Relaxed structures from a DFT study of an adatom of Sn on free-standing monolayer 1T-SnSe2

They can include metastable forms and reference structures, such as a clean host or a free molecule. Learned potentials proposed many of the starting structures, and made any amorphous part.

A slab (Se72Sn37, charge +1, net moment 1 μB), relaxed in rev-vdW-DF2:
109
Lattice="23.0873 0 0 -11.5437 19.9942 0 0 0 19" pbc="T T F"
Se 5.846 1.155 6.939
Se 17.24 1.155 6.941
Se 11.543 11.023 6.941
Se 9.63 1.111 6.998
Se 13.456 1.111 6.999
Se 3.834 4.444 7.037
Se 11.543 4.445 6.988
Se 19.251 4.444 7.038
Se 7.7 4.455 6.997
Se 15.386 4.455 6.998
Se 5.757 7.785 7.037
Se 9.612 7.768 6.999
Se 13.473 7.768 6.999
Se 17.328 7.785 7.037
Se 7.689 11.121 7.04
Se 15.396 11.12 7.039
Se -3.855 17.763 7.038
Se 0 17.758 7.038
Se 3.854 17.763 7.04
Se 1.873 1.08 7.106
Se 21.211 1.08 7.107
Se -0.001 4.417 7.071
Se -1.925 7.781 7.06
Se 1.923 7.781 7.06
Se -3.845 11.107 7.06
Se -0.001 11.109 7.068
Se 3.844 11.108 7.062
Se -1.921 14.44 7.061
Se 1.92 14.44 7.062
Se -5.797 14.456 7.072
Se 5.795 14.455 7.075
Se 9.621 14.501 7.109
Se 13.464 14.501 7.108
Se -7.749 17.746 7.107
Se 7.747 17.747 7.109
Se 11.542 17.773 7.239
Sn 3.994 0.086 8.498
Sn 19.091 0.086 8.5
Sn 11.543 13.161 8.5
Sn 7.738 0.004 8.602
Sn 11.543 0.001 8.624
Sn 15.348 0.005 8.604
Sn 9.627 3.339 8.595
Sn 13.458 3.339 8.596
Sn 5.795 3.369 8.602
Sn 17.291 3.369 8.603
Sn -3.848 6.677 8.648
Sn 3.846 6.676 8.648
Sn 7.694 6.666 8.624
Sn 11.543 6.656 8.596
Sn 15.391 6.667 8.624
Sn -5.763 9.994 8.649
Sn 9.6 9.96 8.604
Sn 13.485 9.96 8.603
Sn -1.916 16.657 8.649
Sn -1.936 3.358 8.672
Sn 1.934 3.358 8.672
Sn -0.001 6.674 8.669
Sn -1.922 10 8.668
Sn 1.92 10 8.669
Sn 5.761 9.994 8.65
Sn -7.681 13.309 8.673
Sn -3.842 13.327 8.67
Sn -0.001 13.327 8.669
Sn 3.841 13.327 8.672
Sn 7.679 13.309 8.676
Sn -5.746 16.66 8.673
Sn 1.914 16.657 8.65
Sn 5.744 16.661 8.675
Sn -0.001 0.035 8.768
Sn -9.591 16.646 8.769
Sn 9.589 16.646 8.77
Se 3.879 2.209 10.209
Se 7.697 2.225 10.192
Se 11.542 2.238 10.207
Se 15.388 2.225 10.194
Se 19.207 2.209 10.21
Se 5.77 5.545 10.235
Se 9.632 5.548 10.207
Se 13.454 5.548 10.207
Se 17.316 5.545 10.235
Se 7.703 8.893 10.236
Se 11.543 8.885 10.194
Se 15.383 8.894 10.235
Se 9.647 12.199 10.212
Se 13.439 12.199 10.211
Se -5.769 18.92 10.21
Se -1.934 18.889 10.235
Se 1.932 18.889 10.236
Se 5.767 18.92 10.212
Se -0.001 2.249 10.305
Se -1.942 5.553 10.271
Se 1.94 5.553 10.271
Se -3.852 8.886 10.26
Se -0.001 8.892 10.274
Se 3.85 8.885 10.261
Se -5.783 12.206 10.272
Se -1.92 12.217 10.274
Se 1.918 12.217 10.275
Se 5.781 12.206 10.274
Se -7.674 15.54 10.306
Se 7.673 15.54 10.308
Se -3.842 15.568 10.272
Se -0.001 15.556 10.261
Se 3.84 15.568 10.274
Se 11.544 15.554 10.42
Se -9.622 18.884 10.418
Se 9.621 18.884 10.419
Sn 11.544 17.775 12.061

A slab (Se72Sn37), relaxed in rev-vdW-DF2:
109
Lattice="23.0873 0 0 -11.5437 19.9942 0 0 0 19" pbc="T T F"
Se 9.624 1.114 7.017
Se 13.462 1.114 7.017
Se 5.851 1.158 6.96
Se 17.235 1.158 6.962
Se 7.699 4.447 7.015
Se 11.543 4.444 7.007
Se 15.387 4.448 7.017
Se 9.619 7.772 7.015
Se 13.468 7.772 7.016
Se 11.543 11.017 6.96
Se 1.858 1.098 7.108
Se 21.226 1.098 7.109
Se -0.001 4.411 7.087
Se 3.836 4.447 7.053
Se 19.249 4.448 7.054
Se -1.932 7.788 7.078
Se 1.93 7.788 7.077
Se 5.748 7.79 7.053
Se 17.337 7.79 7.055
Se -3.843 11.098 7.079
Se -0.001 11.109 7.086
Se 3.841 11.098 7.077
Se 7.687 11.117 7.053
Se 15.399 11.117 7.054
Se -1.912 14.442 7.079
Se 1.91 14.442 7.078
Se -5.801 14.458 7.088
Se 5.8 14.458 7.087
Se 9.598 14.505 7.109
Se 13.488 14.504 7.109
Se -7.741 17.724 7.108
Se -0.001 17.748 7.055
Se 7.739 17.725 7.109
Se -3.851 17.763 7.054
Se 3.849 17.763 7.054
Se 11.542 17.774 7.246
Sn 3.982 0.079 8.517
Sn 19.103 0.079 8.519
Sn 11.543 13.175 8.518
Sn 7.733 0.003 8.62
Sn 11.543 -0.001 8.643
Sn 15.353 0.003 8.621
Sn 9.626 3.338 8.614
Sn 13.459 3.338 8.615
Sn 5.791 3.366 8.618
Sn 17.294 3.366 8.62
Sn 7.693 6.667 8.641
Sn 11.543 6.657 8.614
Sn 15.392 6.667 8.643
Sn 9.601 9.965 8.618
Sn 13.484 9.965 8.62
Sn -1.937 3.356 8.688
Sn 1.935 3.356 8.687
Sn -3.847 6.676 8.667
Sn -0.001 6.67 8.686
Sn 3.846 6.676 8.665
Sn -5.764 9.995 8.667
Sn -1.922 10 8.687
Sn 1.921 10 8.686
Sn 5.762 9.995 8.665
Sn -7.683 13.309 8.688
Sn -3.845 13.329 8.687
Sn -0.001 13.328 8.687
Sn 3.843 13.329 8.686
Sn 7.681 13.309 8.687
Sn -5.747 16.662 8.688
Sn -1.917 16.657 8.667
Sn 1.915 16.657 8.667
Sn 5.745 16.662 8.688
Sn -0.001 0.042 8.764
Sn -9.585 16.643 8.764
Sn 9.583 16.643 8.766
Se 3.881 2.23 10.228
Se 7.697 2.225 10.209
Se 11.542 2.247 10.225
Se 15.388 2.225 10.211
Se 19.205 2.23 10.23
Se 9.639 5.544 10.224
Se 13.446 5.544 10.225
Se 11.542 8.884 10.209
Se 9.63 12.186 10.229
Se 13.456 12.187 10.229
Se -5.75 18.911 10.229
Se 5.748 18.911 10.23
Se 0 2.247 10.316
Se -1.951 5.547 10.289
Se 1.95 5.547 10.288
Se 5.765 5.539 10.25
Se 17.321 5.539 10.252
Se -3.852 8.885 10.279
Se 0 8.899 10.291
Se 3.851 8.885 10.277
Se 7.706 8.901 10.251
Se 15.379 8.901 10.252
Se -5.793 12.201 10.289
Se -1.915 12.214 10.292
Se 1.913 12.214 10.291
Se 5.791 12.201 10.288
Se -7.676 15.541 10.316
Se 7.674 15.54 10.317
Se -3.843 15.579 10.289
Se -0.001 15.556 10.279
Se 3.841 15.579 10.289
Se -1.942 18.888 10.252
Se 1.94 18.887 10.253
Se 11.543 15.555 10.419
Se -9.623 18.883 10.417
Se 9.622 18.883 10.419
Sn 11.545 17.773 12.04
